Relaxed structures: P-3m1 Pr2O2Se(0001) on R-3c Al2O3(0001)

4 cells of Pr2O2Se(0001) on 3 of Al2O3(0001), with [2-1-10] along [10-10]; the film is strained by +2.1% and +2.1% in the plane and −1.8% along its normal. The learned potential PET-MAD placed the film on the substrate, for up to three pairs of terminations. DFT then relaxed up to 6 Å on each side of the interface, with the rest of the substrate held and the rest of the film rigid, and the same atoms of each slab alone.

The interface (48 Al, 96 O, 24 Pr and 12 Se atoms), relaxed in r2SCAN+rVV10:
180
Lattice="0 8.2256 0 -7.1236 -4.1128 0 0 0 50.4" pbc="T T F"
Al -2.374 -1.37 6.732
Al -4.748 2.742 6.732
Al 0.001 2.742 6.732
O -6.32 -2.845 6.925
O -4.053 -1.332 6.924
O -6.249 0.062 6.925
O -1.5 0.062 6.925
O -3.945 1.268 6.925
O -6.427 2.781 6.924
O -1.678 2.781 6.924
O -3.874 4.175 6.925
O -1.571 5.381 6.925
Al -2.374 1.37 7.808
Al -4.749 5.483 7.808
Al 0 5.483 7.808
Al -4.749 0 8.071
Al 0 0 8.071
Al -2.374 4.112 8.071
O -5.489 -1.463 9.071
O -3.112 0.089 9.072
O -5.646 1.371 9.073
O -0.896 1.371 9.073
O -3.115 2.649 9.071
O -5.486 4.202 9.072
O -0.737 4.202 9.072
O -3.271 5.484 9.073
O -0.74 6.762 9.071
Al -4.749 2.741 9.946
Al 0 2.741 9.946
Al -2.374 6.854 9.946
Al -4.749 -2.742 10.403
Al -2.375 1.371 10.403
Al 0 5.484 10.403
O -6.396 -2.631 11.249
O -3.829 -1.371 11.249
O -6.396 -0.111 11.249
O -1.647 -0.111 11.249
O -4.022 1.482 11.249
O -6.203 2.742 11.249
O -1.454 2.742 11.249
O -4.022 4.001 11.249
O -1.647 5.595 11.249
Al -4.749 0 12.087
Al 0 0 12.087
Al -2.374 4.113 12.087
Al -2.374 -1.371 12.569
Al -4.749 2.742 12.569
Al 0 2.742 12.569
O -5.476 -1.259 13.408
O -3.295 0 13.408
O -5.476 1.26 13.408
O -0.727 1.259 13.408
O -3.102 2.853 13.408
O -5.669 4.113 13.408
O -0.92 4.113 13.408
O -3.102 5.372 13.408
O -0.727 6.966 13.408
Al -4.749 -2.742 14.246
Al -2.374 1.371 14.246
Al 0 5.484 14.246
Al -4.749 0 14.728
Al 0 0 14.728
Al -2.374 4.113 14.728
O -6.203 -2.742 15.566
O -4.022 -1.482 15.566
O -6.396 0.111 15.566
O -1.647 0.111 15.566
O -3.829 1.371 15.566
O -6.396 2.63 15.566
O -1.647 2.631 15.566
O -4.022 4.224 15.566
O -1.454 5.484 15.566
Al -2.374 -1.371 16.404
Al -4.749 2.742 16.404
Al 0 2.742 16.404
Al -4.749 -2.742 16.887
Al -2.374 1.371 16.887
Al 0 5.484 16.887
O -5.669 -1.371 17.725
O -3.102 -0.111 17.725
O -5.476 1.482 17.725
O -0.727 1.482 17.725
O -3.295 2.742 17.725
O -5.476 4.001 17.725
O -0.727 4.001 17.725
O -3.102 5.595 17.725
O -0.92 6.855 17.725
Al -4.734 0.006 18.557
Al -0.013 0.009 18.555
Al -2.376 4.097 18.554
Al -7.114 -1.357 19.047
Al -4.766 2.744 19.047
Al -2.368 6.84 19.047
O -1.458 -0.015 19.845
O -4.033 1.271 19.848
O -1.633 2.856 19.846
O -6.369 -2.844 19.881
O -4.029 -1.289 19.88
O -3.851 4.13 19.881
O -6.241 0.01 19.984
O -6.387 2.815 19.979
O -1.62 5.399 19.977
Al -4.75 -2.742 20.817
Al -2.374 1.369 20.805
Al 0 5.486 21.045
Al -4.76 0.048 21.149
Al -2.329 4.099 21.14
Al -0.034 8.192 21.143
O -3.18 0.139 21.915
O -0.905 1.283 21.915
O -3.031 2.685 21.917
O -5.383 -1.403 22.105
O -5.594 4.267 22.105
O -3.277 5.357 22.098
O -5.545 1.376 22.19
O -0.788 4.119 22.182
O -0.792 6.849 22.175
Al -7.087 -1.528 22.464
Al -2.533 -1.333 22.458
Al -4.627 2.86 22.468
O -7.019 -2.022 24.192
O -3.01 -1.162 24.183
O -4.222 3.197 24.19
Pr -4.761 -2.729 24.339
O -0.034 5.509 24.696
Pr -4.932 1.117 24.946
Pr -1.407 3.711 24.896
Pr -0.89 7.6 24.916
Se -2.395 1.384 26.765
Se -5.968 -0.769 26.917
Se -5.872 3.472 26.912
Se -2.467 5.543 26.92
Pr -3.596 -0.677 28.896
Pr -0.018 1.368 28.898
Pr -3.575 3.445 28.898
Pr -0.023 5.49 28.885
O -4.77 -2.734 29.494
O -1.208 -0.677 29.494
O -4.77 1.379 29.494
O -1.208 3.435 29.494
O -3.584 -0.678 31.249
O -0.023 1.378 31.249
O -3.584 3.435 31.249
O -0.023 5.491 31.249
Pr -4.77 -2.734 31.846
Pr -1.208 -0.677 31.846
Pr -4.77 1.379 31.846
Pr -1.208 3.435 31.846
Se -5.955 -0.679 33.85
Se -2.393 1.377 33.85
Se -5.955 3.434 33.85
Se -2.393 5.49 33.85
Pr -3.581 -0.678 35.854
Pr -0.02 1.379 35.854
Pr -3.581 3.435 35.854
Pr -0.02 5.491 35.854
O -4.77 -2.734 36.451
O -1.208 -0.677 36.451
O -4.77 1.379 36.451
O -1.208 3.435 36.451
O -3.584 -0.678 38.206
O -0.023 1.378 38.206
O -3.584 3.435 38.206
O -0.023 5.491 38.206
Pr -4.77 -2.734 38.803
Pr -1.208 -0.677 38.803
Pr -4.77 1.379 38.803
Pr -1.208 3.435 38.803
Se -5.955 -0.676 40.865
Se -2.393 1.381 40.865
Se -5.955 3.437 40.865
Se -2.393 5.494 40.865
Pr -3.584 -0.676 42.928
Pr -0.022 1.38 42.928
Pr -3.584 3.436 42.928
Pr -0.022 5.493 42.928
O -4.772 -2.734 43.46
O -1.21 -0.677 43.46
O -4.772 1.379 43.46
O -1.21 3.435 43.46

The strained slab of P-3m1 Pr2O2Se(0001) alone (24 O, 24 Pr and 12 Se atoms), relaxed in r2SCAN+rVV10:
60
Lattice="0 8.2256 0 -7.1236 -4.1128 0 0 0 33.6" pbc="T T F"
O -3.581 -0.667 7.282
O -0.019 1.389 7.282
O -3.581 3.445 7.282
O -0.019 5.502 7.282
Pr -4.768 -2.723 7.83
Pr -1.206 -0.666 7.83
Pr -4.768 1.39 7.83
Pr -1.206 3.447 7.83
Se -5.956 -0.667 9.848
Se -2.394 1.389 9.848
Se -5.956 3.445 9.848
Se -2.394 5.502 9.848
Pr -3.582 -0.668 11.855
Pr -0.02 1.388 11.855
Pr -3.582 3.444 11.855
Pr -0.02 5.501 11.855
O -4.768 -2.723 12.457
O -1.206 -0.667 12.457
O -4.768 1.389 12.457
O -1.206 3.446 12.457
O -3.582 -0.667 14.212
O -0.021 1.389 14.212
O -3.582 3.445 14.212
O -0.021 5.502 14.212
Pr -4.768 -2.723 14.808
Pr -1.206 -0.667 14.808
Pr -4.768 1.389 14.808
Pr -1.206 3.446 14.808
Se -5.953 -0.669 16.813
Se -2.391 1.388 16.813
Se -5.953 3.444 16.813
Se -2.391 5.501 16.813
Pr -3.579 -0.667 18.817
Pr -0.018 1.389 18.817
Pr -3.579 3.446 18.817
Pr -0.018 5.502 18.817
O -4.768 -2.723 19.413
O -1.206 -0.667 19.413
O -4.768 1.389 19.413
O -1.206 3.446 19.413
O -3.582 -0.667 21.168
O -0.021 1.389 21.168
O -3.582 3.445 21.168
O -0.021 5.502 21.168
Pr -4.768 -2.723 21.765
Pr -1.206 -0.667 21.765
Pr -4.768 1.389 21.765
Pr -1.206 3.446 21.765
Se -5.953 -0.665 23.828
Se -2.391 1.391 23.828
Se -5.953 3.448 23.828
Se -2.391 5.504 23.828
Pr -3.582 -0.666 25.891
Pr -0.021 1.391 25.891
Pr -3.582 3.447 25.891
Pr -0.021 5.503 25.891
O -4.77 -2.723 26.423
O -1.208 -0.667 26.423
O -4.77 1.389 26.423
O -1.208 3.446 26.423
